Relaxed structures: P63/mmc VP(10-10) on C2/m Y2Si2O7(110)

4 cells of VP(10-10) on 3 of Y2Si2O7(110), with [1-21-3] along [1-12]; the film is strained by +2.8% and −0.7% in the plane and −0.5% along its normal. The learned potential PET-MAD placed the film on the substrate, for up to three pairs of terminations. DFT then relaxed up to 6 Å on each side of the interface, with the rest of the substrate held and the rest of the film rigid, and the same atoms of each slab alone.

The interface (84 O, 40 P, 24 Si, 40 V and 24 Y atoms), relaxed in r2SCAN+rVV10:
212
Lattice="4.0185 5.6056 0 -10.1347 5.6056 0 0 0 48" pbc="T T F"
O -0.391 2.728 6.805
O -5.808 8.333 6.805
O -1.091 8.333 6.805
O -7.297 6.006 7.066
O -2.579 6.006 7.066
O 2.139 6.006 7.066
Y -3.581 4.125 7.417
Y 1.137 4.125 7.417
Y -4.28 9.73 7.417
Si -1.217 1.703 7.749
Si -6.634 7.308 7.749
Si -1.917 7.308 7.749
O -2.35 2.684 8.477
O -7.767 8.289 8.477
O -3.05 8.289 8.477
O -0.265 1.182 9.006
O -5.682 6.787 9.006
O -0.964 6.787 9.006
O -4.276 4.528 9.418
O 0.442 4.527 9.418
O -4.975 10.133 9.418
Si -9.872 5.719 10.126
Si -5.154 5.719 10.126
Si -0.436 5.719 10.126
Y -2.826 3.091 10.62
Y 1.892 3.091 10.62
Y -3.525 8.697 10.62
O -6.394 5.031 10.918
O -1.676 5.031 10.918
O 3.042 5.031 10.918
O -8.955 6.625 11.126
O -4.238 6.625 11.126
O 0.48 6.625 11.126
O -1.378 2.363 12.27
O -3.971 4.017 12.299
O 0.746 4.017 12.299
O -6.795 7.969 12.27
O -2.077 7.969 12.27
O -4.671 9.623 12.299
Y -7.515 5.892 12.698
Y -2.797 5.892 12.698
Y 1.921 5.892 12.698
Si -5.171 3.362 13.171
Si -0.453 3.362 13.171
Si -5.87 8.968 13.171
O -6.095 4.506 13.879
O -1.378 4.506 13.879
O -6.795 10.112 13.879
O -4.457 2.48 14.345
O 0.261 2.48 14.345
O -5.156 8.086 14.345
O -8.235 6.06 14.812
O -3.517 6.06 14.812
O 1.201 6.06 14.812
Si 0.976 1.598 15.52
Si -4.441 7.204 15.52
Si 0.277 7.204 15.52
Y -6.815 4.674 15.993
Y -2.098 4.674 15.993
Y 2.62 4.674 15.993
O -0.224 0.944 16.392
O -2.818 2.597 16.421
O -5.641 6.549 16.392
O -0.923 6.549 16.392
O -8.235 8.203 16.421
O -3.517 8.203 16.421
O -5.396 3.926 17.653
O -0.678 3.926 17.653
O -7.99 5.58 17.683
O -3.272 5.58 17.683
O 1.446 5.58 17.683
O -6.095 9.532 17.653
Y -1.398 1.849 18.081
Y -6.815 7.455 18.081
Y -2.098 7.455 18.081
Si -4.472 4.925 18.554
Si 0.246 4.925 18.554
Si -5.171 10.531 18.554
O 0.021 0.463 19.262
O -5.396 6.069 19.262
O -0.678 6.069 19.262
O -3.757 4.043 19.729
O 0.96 4.043 19.729
O -4.457 9.649 19.729
O -2.119 2.017 20.195
O -7.535 7.623 20.195
O -2.818 7.623 20.195
Si -3.043 3.161 20.904
Si 1.675 3.161 20.904
Si -3.742 8.766 20.904
Y -0.699 0.631 21.376
Y -6.116 6.237 21.376
Y -1.398 6.237 21.376
O -4.242 2.506 21.775
O 0.475 2.506 21.775
O -6.836 4.16 21.804
O -2.119 4.16 21.804
O 2.599 4.16 21.804
O -4.942 8.112 21.775
O -4.677 5.496 22.832
O 0.14 5.474 22.83
O -9.459 5.52 23.006
O -1.805 1.57 23.084
O -2.465 7.024 23.215
O -7.321 7.146 23.213
Y -5.329 3.427 23.447
Y -0.63 3.462 23.442
Y -6.085 9.015 23.489
Si 1.042 6.367 23.844
Si -3.761 6.324 23.893
Si -8.581 6.471 24.008
O 0.131 7.473 24.616
O -4.608 7.489 24.653
O 0.616 1.975 24.782
O 1.795 5.245 24.813
O -3.387 5.014 24.863
O -7.984 5.353 25.056
O -0.934 4.32 25.498
O -5.967 3.787 25.563
O -6.369 9.363 25.708
Si -2.346 4.849 26.153
Si 2.576 4.767 26.172
Si -6.991 4.862 26.239
Y -0.641 7.822 26.614
Y -0.419 2.499 26.821
O -2.362 6.345 26.803
Y -4.92 7.964 26.766
O -6.3 6.198 26.884
O -2.668 3.493 27.047
O 1.53 3.78 27.018
O 2.983 6.026 27.086
O -3.804 9.712 27.41
P 1.794 3.628 28.73
P 0.289 6.399 28.75
P -6.753 6.538 28.739
P -5.228 3.688 28.83
V -7.394 4.412 29.552
V 2.44 5.728 29.599
V -3.106 2.945 29.651
V -8.827 7.194 29.72
V -1.812 7.171 29.733
V -6.266 8.531 29.718
V -0.279 4.402 29.777
V -4.672 5.736 29.767
P -0.934 2.232 30.387
P -2.474 5.055 30.443
P -4.007 7.898 30.394
P -5.529 10.665 30.408
P -6.045 5.068 31.424
P 1.108 5.064 31.429
P -0.444 7.867 31.417
P -7.543 7.869 31.484
V -2.307 1.57 32.267
V 0.429 2.961 32.292
V -3.86 4.375 32.29
V -8.181 5.755 32.298
V -1.082 5.754 32.291
V -5.37 7.17 32.292
V -2.622 8.558 32.269
V -6.893 9.984 32.3
P -0.176 0.864 33.177
P -1.709 3.662 33.176
P -3.231 6.466 33.177
P -4.759 9.265 33.174
P -5.242 3.662 34.089
P 1.835 3.662 34.089
P -6.771 6.464 34.089
P 0.306 6.464 34.089
V -3.09 2.961 34.98
V -7.393 4.363 34.981
V -0.317 4.363 34.981
V -4.619 5.764 34.98
V 2.457 5.764 34.98
V -8.922 7.166 34.981
V -1.846 7.166 34.981
V -6.148 8.567 34.98
P -0.94 2.26 35.873
P -2.469 5.063 35.873
P -3.998 7.866 35.873
P -5.527 10.668 35.873
P -6.006 5.064 36.778
P 1.071 5.064 36.778
P -7.535 7.867 36.778
P -0.459 7.867 36.778
V -2.349 1.549 37.665
V 0.471 2.973 37.666
V -3.878 4.352 37.665
V -8.135 5.776 37.666
V -1.058 5.776 37.666
V -5.407 7.154 37.665
V -2.587 8.579 37.666
V -6.936 9.957 37.665
P -0.174 0.859 38.48
P -1.703 3.662 38.48
P -3.232 6.465 38.48
P -4.761 9.267 38.48
P -5.241 3.664 39.588
P 1.836 3.664 39.588
P -6.77 6.466 39.588
P 0.307 6.466 39.588
V -2.991 3.014 40.244
V -7.49 4.312 40.242
V -0.413 4.312 40.242
V -4.52 5.817 40.244
V 2.557 5.817 40.244
V -9.019 7.115 40.242
V -1.942 7.115 40.242
V -6.049 8.62 40.244
P -0.939 2.264 41.294
P -2.468 5.067 41.294
P -3.997 7.87 41.294
P -5.526 10.672 41.294

The strained slab of P63/mmc VP(10-10) alone (40 P and 40 V atoms), relaxed in r2SCAN+rVV10:
80
Lattice="4.0185 5.6056 0 -10.1347 5.6056 0 0 0 25.92" pbc="T T F"
P -5.238 3.655 6.678
P 1.838 3.655 6.678
P -6.767 6.458 6.678
P 0.309 6.457 6.678
V -3.156 2.917 7.663
V -7.32 4.393 7.662
V -0.244 4.393 7.663
V -4.686 5.72 7.662
V 2.391 5.719 7.662
V -8.849 7.195 7.662
V -1.772 7.195 7.662
V -6.215 8.523 7.662
P -0.935 2.253 8.393
P -2.465 5.056 8.393
P -3.994 7.859 8.393
P -5.523 10.662 8.393
P -6.003 5.056 9.411
P 1.074 5.056 9.411
P -7.532 7.859 9.411
P -0.455 7.859 9.411
V -2.306 1.561 10.27
V 0.435 2.945 10.27
V -3.835 4.364 10.27
V -8.17 5.748 10.27
V -1.094 5.748 10.27
V -5.364 7.166 10.27
V -2.623 8.551 10.27
V -6.893 9.969 10.27
P -0.171 0.852 11.154
P -1.7 3.655 11.154
P -3.229 6.457 11.154
P -4.758 9.26 11.154
P -5.238 3.654 12.07
P 1.838 3.654 12.07
P -6.767 6.457 12.07
P 0.309 6.457 12.07
V -3.086 2.954 12.961
V -7.39 4.356 12.962
V -0.313 4.356 12.962
V -4.615 5.756 12.961
V 2.461 5.756 12.961
V -8.919 7.159 12.962
V -1.842 7.159 12.962
V -6.145 8.559 12.961
P -0.936 2.252 13.854
P -2.465 5.055 13.854
P -3.994 7.858 13.854
P -5.523 10.661 13.854
P -6.002 5.056 14.759
P 1.074 5.056 14.759
P -7.531 7.859 14.759
P -0.455 7.859 14.759
V -2.345 1.541 15.646
V 0.474 2.966 15.647
V -3.874 4.344 15.646
V -8.131 5.768 15.647
V -1.054 5.768 15.647
V -5.403 7.147 15.646
V -2.584 8.571 15.647
V -6.932 9.95 15.646
P -0.17 0.851 16.461
P -1.699 3.654 16.461
P -3.228 6.457 16.461
P -4.757 9.26 16.461
P -5.237 3.656 17.569
P 1.839 3.656 17.569
P -6.766 6.459 17.569
P 0.31 6.459 17.569
V -2.987 3.006 18.225
V -7.486 4.305 18.223
V -0.409 4.305 18.223
V -4.516 5.809 18.225
V 2.56 5.809 18.225
V -9.015 7.108 18.223
V -1.938 7.108 18.223
V -6.045 8.612 18.225
P -0.935 2.256 19.275
P -2.464 5.059 19.275
P -3.993 7.862 19.275
P -5.522 10.665 19.275
